Relaxed structures: BeZnTe2

One point defect at a time was put into BeZnTe2: Be vacancy; Zn vacancy; H interstitial. The perfect cell has 32 atoms. Its lattice was held, and the atoms relaxed.

BeZnTe2 (P-4m2), relaxed in r2SCAN+D3(BJ):
{"group": "P-4m2", "cell": {"a": 4.126, "c": 5.889}, "sites": [["Be", "1c", 0.5, 0.5, 0.5], ["Te", "2g", 0, 0.5, 0.7294], ["Zn", "1a", 0, 0, 0]]}

A neutral Be vacancy in BeZnTe2 (P-4m2), 32-atom cell, spin-polarized, relaxed in r2SCAN:
{"group": "I-42m", "cell": {"a": 11.743, "c": 11.848}, "sites": [["Be", "2a", 0, 0, 0], ["Be", "4c", 0, 0.5, 0], ["Be", "8i", 0.2481, 0.2481, 0.9969], ["Te", "8i", 0.1229, 0.1229, 0.882], ["Te", "8i", 0.1272, 0.1272, 0.3902], ["Te", "16j", 0.1249, 0.3744, 0.1147], ["Zn", "16j", 0.0032, 0.2483, 0.2539]]}

A neutral Be vacancy in BeZnTe2 (P-4m2), 32-atom cell, spin-polarized, relaxed in PBEsol:
{"group": "I-42m", "cell": {"a": 11.642, "c": 11.744}, "sites": [["Be", "2a", 0, 0, 0], ["Be", "4c", 0, 0.5, 0], ["Be", "8i", 0.249, 0.249, 0.9965], ["Te", "8i", 0.1233, 0.1233, 0.8823], ["Te", "8i", 0.1239, 0.1239, 0.3936], ["Te", "16j", 0.1253, 0.3745, 0.1145], ["Zn", "16j", 0.0045, 0.2475, 0.2542]]}

A neutral Be vacancy in BeZnTe2 (P-4m2), 32-atom cell, spin-polarized, relaxed in r2SCAN+D3(BJ):
{"group": "I-42m", "cell": {"a": 11.669, "c": 11.777}, "sites": [["Be", "2a", 0, 0, 0], ["Be", "4c", 0, 0.5, 0], ["Be", "8i", 0.2484, 0.2484, 0.9971], ["Te", "8i", 0.1231, 0.1231, 0.8821], ["Te", "8i", 0.1258, 0.1258, 0.3917], ["Te", "16j", 0.1249, 0.3743, 0.1148], ["Zn", "16j", 0.0034, 0.2479, 0.2542]]}

A neutral Zn vacancy in BeZnTe2 (P-4m2), 32-atom cell, spin-polarized, relaxed in r2SCAN:
{"group": "I-42m", "cell": {"a": 11.743, "c": 11.848}, "sites": [["Be", "16j", 0.0016, 0.2475, 0.7495], ["Te", "8i", 0.1159, 0.1159, 0.8649], ["Te", "8i", 0.1276, 0.1276, 0.3675], ["Te", "16j", 0.1242, 0.3731, 0.1352], ["Zn", "2b", 0, 0, 0.5], ["Zn", "4c", 0, 0.5, 0], ["Zn", "8i", 0.2423, 0.2423, 0.9979]]}

A neutral Zn vacancy in BeZnTe2 (P-4m2), 32-atom cell, spin-polarized, relaxed in PBEsol:
{"group": "I-42m", "cell": {"a": 11.642, "c": 11.744}, "sites": [["Be", "16j", 0.0017, 0.2471, 0.7498], ["Te", "8i", 0.1133, 0.1133, 0.8664], ["Te", "8i", 0.128, 0.128, 0.3672], ["Te", "16j", 0.1245, 0.373, 0.1358], ["Zn", "2b", 0, 0, 0.5], ["Zn", "4c", 0, 0.5, 0], ["Zn", "8i", 0.2415, 0.2415, 0.9975]]}

A neutral Zn vacancy in BeZnTe2 (P-4m2), 32-atom cell, spin-polarized, relaxed in r2SCAN+D3(BJ):
{"group": "I-42m", "cell": {"a": 11.669, "c": 11.777}, "sites": [["Be", "16j", 0.0015, 0.2472, 0.7497], ["Te", "8i", 0.1145, 0.1145, 0.8659], ["Te", "8i", 0.1279, 0.1279, 0.3676], ["Te", "16j", 0.1244, 0.3731, 0.1354], ["Zn", "2b", 0, 0, 0.5], ["Zn", "4c", 0, 0.5, 0], ["Zn", "8i", 0.2419, 0.2419, 0.9978]]}

A neutral H interstitial in BeZnTe2 (P-4m2), 32-atom cell, spin-polarized, relaxed in r2SCAN:
33
Lattice="8.3036 0 5.9242 0 8.3036 5.9242 0 -8.3036 5.9242" pbc="T T T"
Be 2.031 -2.083 3.001
Be 1.709 2.076 3.156
Te 2.019 -0.024 4.376
Zn 4.163 -4.062 5.888
Zn 4.114 0.007 5.947
Zn 4.114 4.145 5.947
Zn 8.261 -0.008 5.967
Te 8.144 2.076 7.548
Te 4.113 -2.068 7.562
Te 8.273 -2.082 7.558
Te 0.066 2.076 7.556
Te 4.103 2.076 7.551
Te 4.113 6.22 7.562
H 2.81 -6.228 8.188
Be 2.031 -2.069 8.926
Be 6.209 -2.092 8.894
Be 2.086 2.076 8.932
Be 6.133 2.076 8.907
Be 6.209 6.244 8.894
Te 6.226 -0.033 10.23
Te 6.226 4.185 10.23
Te 6.2 -4.153 10.272
Te 2.019 -4.127 10.3
Te 2.044 0.005 10.297
Te 2.044 4.146 10.297
Zn 4.163 -0.089 11.812
Zn 8.261 -4.144 11.891
Zn 8.264 -0.012 11.889
Zn 8.264 4.164 11.889
Te 4.619 2.076 13.171
Te 8.273 -2.07 13.482
Be 6.345 2.076 14.855
Te 6.2 0.001 16.196

A neutral H interstitial in BeZnTe2 (P-4m2), 32-atom cell, spin-polarized, relaxed in PBEsol:
33
Lattice="8.2321 0 5.8721 0 8.2321 5.8721 0 -8.2321 5.8721" pbc="T T T"
Be 2.012 -2.066 2.974
Be 1.685 2.058 3.142
Te 2.001 -0.025 4.332
Zn 4.124 -4.022 5.835
Zn 4.079 0.006 5.895
Zn 8.189 -0.008 5.914
Zn 4.079 4.11 5.895
Te 8.202 -2.065 7.496
Te 4.077 -2.048 7.503
Te 0.067 2.058 7.495
Te 4.068 2.058 7.488
Te 8.074 2.058 7.487
Te 4.077 6.164 7.503
H 2.8 -6.174 8.112
Be 6.155 -2.076 8.814
Be 2.012 -2.05 8.846
Be 6.078 2.058 8.835
Be 6.155 6.192 8.814
Be 2.071 2.058 8.856
Te 6.173 -0.032 10.134
Te 6.173 4.148 10.134
Te 2.001 -4.091 10.204
Te 6.145 -4.116 10.177
Te 2.024 0.005 10.199
Te 2.024 4.111 10.199
Zn 4.124 -0.094 11.707
Zn 8.189 -4.108 11.786
Zn 8.19 -0.01 11.785
Zn 8.19 4.126 11.785
Te 4.595 2.058 13.046
Te 8.202 -2.052 13.368
Be 6.291 2.058 14.729
Te 6.145 0 16.049

A neutral H interstitial in BeZnTe2 (P-4m2), 32-atom cell, spin-polarized, relaxed in r2SCAN+D3(BJ):
33
Lattice="8.2512 0 5.8887 0 8.2512 5.8887 0 -8.2512 5.8887" pbc="T T T"
Be 2.019 -2.071 2.984
Be 1.696 2.063 3.134
Te 2.01 -0.023 4.344
Zn 4.135 -4.036 5.856
Zn 4.089 0.007 5.912
Zn 8.209 -0.009 5.932
Zn 4.089 4.118 5.912
Te 4.087 -2.054 7.519
Te 8.223 -2.071 7.514
Te 0.067 2.063 7.513
Te 4.076 2.063 7.508
Te 8.088 2.063 7.503
Te 4.087 6.179 7.519
H 2.779 -6.188 8.116
Be 6.17 -2.08 8.84
Be 6.17 6.205 8.84
Be 2.019 -2.054 8.873
Be 2.073 2.063 8.882
Be 6.091 2.063 8.858
Te 2.01 -4.103 10.233
Te 6.161 -4.126 10.211
Te 2.031 0.006 10.236
Te 6.187 -0.033 10.168
Te 2.031 4.12 10.236
Te 6.187 4.159 10.168
Zn 4.135 -0.09 11.745
Zn 8.209 -4.117 11.821
Zn 8.213 -0.01 11.816
Zn 8.213 4.135 11.816
Te 4.591 2.063 13.096
Te 8.223 -2.055 13.402
Be 6.306 2.063 14.772
Te 6.161 0 16.099
